Relaxed structures from a DFT study of Mg on Ga's site in GaN (P63mc)

They can include metastable forms, forms that only their symmetry keeps from distorting, and reference structures, such as a clean host or a free molecule. Many lattices were held, and may come from another functional. Learned potentials proposed many of the starting structures, and made any amorphous part.

A supercell with the defect (77 Ga, 1 Mg and 78 N atoms, net moment 1 μB), relaxed in HSE06:
156
Lattice="11.1438 -2.7574 5.1846 -1.592 -8.2721 10.3692 6.3679 -5.5148 -10.3692" pbc="T T T"
N 7.959 -6.436 -8.419
Ga 6.368 -7.354 -7.78
N 6.361 -7.357 -5.825
N 9.527 -7.354 -5.825
N 12.656 -7.398 -5.848
N 4.786 -4.601 -5.811
Ga 6.367 -9.193 -5.186
Ga 4.773 -6.436 -5.185
Ga 7.949 -6.434 -5.187
Ga 11.139 -6.448 -5.193
N 6.369 -9.191 -3.232
N 9.55 -9.193 -3.233
N 12.73 -9.198 -3.231
N 15.922 -9.198 -3.232
N 4.776 -6.434 -3.231
N 7.955 -6.433 -3.231
N 11.136 -6.435 -3.231
N 3.184 -3.678 -3.237
N 6.37 -3.674 -3.23
Ga 4.776 -10.111 -2.592
Ga 7.96 -10.111 -2.595
Ga 11.143 -10.112 -2.596
Ga 14.327 -10.106 -2.598
Ga 6.366 -7.353 -2.593
Ga 9.55 -7.353 -2.596
Ga 12.744 -7.348 -2.592
Ga 15.912 -7.347 -2.592
Ga 4.776 -4.594 -2.598
Ga 7.959 -4.595 -2.594
N 6.395 -12.868 -0.64
N 4.781 -10.109 -0.639
N 7.963 -10.109 -0.64
N 11.142 -10.113 -0.641
N 14.325 -10.11 -0.641
N 6.37 -7.351 -0.639
N 9.549 -7.352 -0.64
N 12.724 -7.36 -0.626
N 3.197 -7.333 -0.64
N 4.781 -4.589 -0.643
N 7.961 -4.595 -0.642
N 11.143 -4.595 -0.641
N 3.189 -1.84 -0.643
Ga 4.781 -11.962 -0.008
Ga 7.971 -11.948 0
Ga 11.146 -11.95 -0.001
Ga 14.329 -11.948 -0.001
Ga 6.368 -9.192 -0.002
Ga 9.553 -9.19 -0.003
Ga 12.732 -9.194 0
Ga 4.782 -6.426 -0.001
Ga 7.96 -6.432 -0.002
Ga 11.141 -6.434 -0.001
Ga 14.326 -6.436 -0.018
Ga 3.187 -3.677 -0.002
Ga 6.371 -3.673 -0.001
Ga 9.551 -3.676 -0.002
Ga 1.594 -0.92 -0.005
N 9.547 -14.704 1.945
N 11.14 -11.945 1.946
N 14.334 -11.945 1.945
N 6.368 -3.682 1.945
N 9.553 -3.683 1.946
N 4.783 -11.951 1.953
N 7.965 -11.948 1.954
N 3.187 -9.187 1.953
N 6.37 -9.191 1.952
N 9.551 -9.19 1.952
N 12.735 -9.195 1.955
N 1.593 -6.435 1.951
N 4.778 -6.433 1.952
N 7.96 -6.434 1.952
N 11.142 -6.436 1.954
N 3.185 -3.678 1.952
Ga 6.371 -12.868 2.589
Ga 9.557 -12.869 2.594
Ga 12.739 -12.853 2.61
Ga 4.774 -10.112 2.585
Ga 7.961 -10.11 2.591
Ga 11.143 -10.11 2.593
Ga 14.33 -10.111 2.593
Ga 3.186 -7.353 2.59
Ga 6.369 -7.352 2.591
Ga 9.551 -7.351 2.591
Ga 12.738 -7.354 2.587
Ga 1.595 -4.597 2.591
Ga 4.779 -4.594 2.595
Ga 7.96 -4.592 2.593
Ga 11.144 -4.596 2.593
Ga 3.185 -1.837 2.593
Ga 6.358 -1.843 2.612
N 14.411 -15.671 4.52
N 6.369 -12.867 4.545
N 9.551 -12.866 4.546
N 12.739 -12.772 4.52
N 4.776 -10.11 4.544
N 7.959 -10.109 4.545
N 11.134 -10.089 4.545
N 3.182 -7.357 4.544
N 6.368 -7.355 4.545
N 12.741 -7.354 4.543
N 9.549 -7.349 4.545
N 1.589 -4.598 4.544
N 4.763 -4.616 4.545
N 7.959 -4.596 4.545
N 11.157 -4.614 4.544
N 1.59 -10.1 4.557
Mg 12.731 -14.708 5.179
Ga 7.962 -11.951 5.182
Ga 4.777 -11.949 5.184
Ga 11.151 -11.942 5.178
Ga 14.32 -11.941 5.177
Ga 3.182 -9.194 5.184
Ga 6.366 -9.193 5.182
Ga 9.544 -9.185 5.185
Ga 12.738 -9.194 5.18
Ga 1.591 -6.436 5.182
Ga 4.771 -6.442 5.184
Ga 7.956 -6.429 5.183
Ga 11.147 -6.442 5.184
Ga 3.182 -3.677 5.18
Ga 6.352 -3.671 5.177
Ga 9.562 -3.674 5.178
N 7.958 -11.947 7.137
N 11.141 -11.944 7.137
N 3.186 -9.193 7.139
N 6.367 -9.192 7.136
N 9.548 -9.189 7.138
N 1.594 -6.435 7.135
N 4.776 -6.44 7.138
N 7.958 -6.436 7.137
N 11.145 -6.439 7.137
N 12.735 -14.707 7.225
Ga 9.554 -12.869 7.77
Ga 12.737 -12.877 7.776
Ga 1.592 -10.113 7.772
Ga 4.778 -10.109 7.779
Ga 7.958 -10.11 7.778
Ga 11.143 -10.109 7.774
Ga 0.002 -7.351 7.778
Ga 3.184 -7.355 7.775
Ga 6.368 -7.355 7.778
Ga 9.551 -7.351 7.776
N 4.781 -10.107 9.732
N 7.958 -10.109 9.731
N 11.142 -10.108 9.728
N 3.191 -7.354 9.726
N 6.37 -7.355 9.731
N 9.552 -7.352 9.726
Ga 11.141 -11.947 10.369
Ga 3.186 -9.191 10.368
Ga 6.369 -9.19 10.387
Ga 9.551 -9.189 10.369
N 11.142 -11.948 12.324
N 6.369 -9.191 12.337
N 9.559 -9.189 12.314
Ga 7.973 -10.115 12.979
